Relaxed surfaces of Cs3InAs2 (Ibam)

Miller indices refer to the conventional cell with roughly a = 8.4 Å, b = 15.7 Å, c = 7.3 Å. A slab's termination, or an adsorbate's site, needn't be the most stable one. Unless it was free, the lattice is the bulk crystal's, which may come from another functional.

A (010) slab (8 As, 12 Cs and 4 In atoms), relaxed in r2SCAN+rVV10:
24
Lattice="7.1825 0 0 0 8.3761 0 0 0 29.7704" pbc="T T F"
Cs 3.591 1.753 8.17
Cs 0 6.623 8.17
As 0 1.467 9.507
As 3.591 6.91 9.507
Cs 1.796 4.188 10.94
Cs 5.387 4.188 10.94
In 1.796 0 10.96
In 5.387 0 10.96
As 3.591 1.47 12.412
As 0 6.907 12.412
Cs 0 1.862 13.723
Cs 3.591 6.514 13.723
Cs 3.591 2.326 16.048
Cs 0 6.05 16.048
As 0 2.718 17.359
As 3.591 5.658 17.359
Cs 1.796 0 18.83
Cs 5.387 0 18.83
In 1.796 4.188 18.81
In 5.387 4.188 18.81
As 3.591 2.721 20.264
As 0 5.655 20.264
Cs 0 2.435 21.6
Cs 3.591 5.941 21.6

A (110) slab (8 As, 12 Cs and 4 In atoms), relaxed in r2SCAN+rVV10:
24
Lattice="7.1825 0 0 3.5912 8.9003 0 0 0 31.1616" pbc="T T F"
Cs 5.277 8.679 8.379
Cs 3.775 3.188 8.99
As 7.183 2.378 9.906
As 7.187 8.897 11.24
Cs 3.414 7.548 11.617
In 1.788 1.923 11.891
In 5.405 1.927 11.927
Cs 7.167 5.238 12.05
As 3.601 3.92 12.452
As 7.189 1.362 13.908
Cs 3.569 0.379 14.809
Cs 1.799 3.949 15.57
Cs 5.384 3.934 15.591
Cs 3.613 7.504 16.353
As 7.176 6.521 17.254
As 3.582 3.963 18.709
Cs 7.198 2.645 19.111
In 8.96 5.956 19.235
In 5.394 5.96 19.271
Cs 3.768 0.335 19.544
As 3.587 7.886 19.922
As 7.182 5.505 21.255
Cs 3.407 4.695 22.172
Cs 5.497 8.104 22.783

A (121) slab (12 As, 18 Cs and 6 In atoms), relaxed in r2SCAN+rVV10 with the first 14 atoms held:
36
Lattice="9.5975 0 0 0.9675 10.9914 0 0 0 30.4809" pbc="T T F"
Cs 2.283 5.907 12.669
Cs 8.849 8.883 13.333
Cs 8.158 3.044 13.587
In 4.41 3.132 14.121
Cs 4.894 8.628 14.121
As 5.638 0.736 14.616
As 1.906 3.411 15.19
As 5.571 5.318 15.291
As 1.839 7.993 15.865
Cs 2.583 0.101 16.36
In 3.067 5.597 16.36
Cs 8.917 5.685 16.894
Cs 9.193 10.837 17.148
Cs 5.194 2.821 17.812
Cs 4.879 1.205 8.468
Cs 1.951 9.163 9.113
Cs 8.014 3.715 9.214
In 7.826 9.011 10.009
As 9.194 6.86 10.278
As 8.029 0.371 10.5
As 5.325 9.552 10.703
As 4.542 3.045 11.387
Cs 6.001 6.127 11.621
In 5.682 0.68 11.903
Cs 1.903 0.881 12.341
Cs 5.574 7.848 18.14
In 1.795 8.049 18.578
Cs 1.477 2.602 18.86
As 2.935 5.684 19.094
As 3.12 10.168 19.777
As 9.045 8.358 19.981
As 7.881 1.869 20.203
In 10.216 10.71 20.472
Cs 9.06 5.014 21.267
Cs 6.493 10.557 21.368
Cs 2.598 7.524 22.012

A (141) slab (16 As, 24 Cs and 8 In atoms), relaxed in r2SCAN+rVV10 with the first 24 atoms held:
48
Lattice="11.0339 0 0 3.8339 13.4383 0 0 0 31.8449" pbc="T T F"
Cs 2.01 1.271 13.533
In 7.527 1.271 13.533
As 11.303 11.978 13.701
Cs 12.443 5.227 14.096
As 6.744 11.311 14.181
Cs 7.287 4.976 14.276
Cs 9.264 8.792 14.382
As 9.807 2.458 14.477
Cs 4.107 8.542 14.563
As 5.248 1.791 14.957
In 9.024 12.497 15.126
Cs 14.54 12.497 15.126
In 6.686 10.285 16.719
Cs 12.203 10.285 16.719
As 6.627 7.553 16.888
Cs 7.768 0.802 17.282
As 2.069 6.886 17.368
Cs 2.611 0.551 17.463
Cs 4.589 4.368 17.569
Cs 10.466 4.117 17.749
As 8.965 11.471 17.663
As 4.406 10.805 18.144
In 4.348 8.073 18.312
Cs 9.865 8.073 18.312
Cs 9.18 4.091 8.539
As 1.012 3.033 10.527
Cs 4.466 3.912 10.463
In 12.163 5.66 10.69
As 7.583 2.244 11.031
Cs 11.541 9.338 11.016
Cs 6.462 8.311 11.203
Cs 13.943 13.315 11.158
As 3.175 7.118 11.27
As 9.686 6.241 11.539
Cs 8.783 13.24 11.474
In 9.779 3.496 11.972
In 2.097 5.848 19.872
As 2.189 3.103 20.306
Cs 6.926 9.543 20.37
Cs 5.414 1.033 20.642
As 8.7 2.226 20.575
Cs 12.801 9.467 20.687
Cs 0.334 0.006 20.829
As 4.292 7.1 20.814
In 10.747 3.684 21.155
As 10.863 6.311 21.318
Cs 7.409 5.432 21.382
Cs 2.695 5.253 23.306
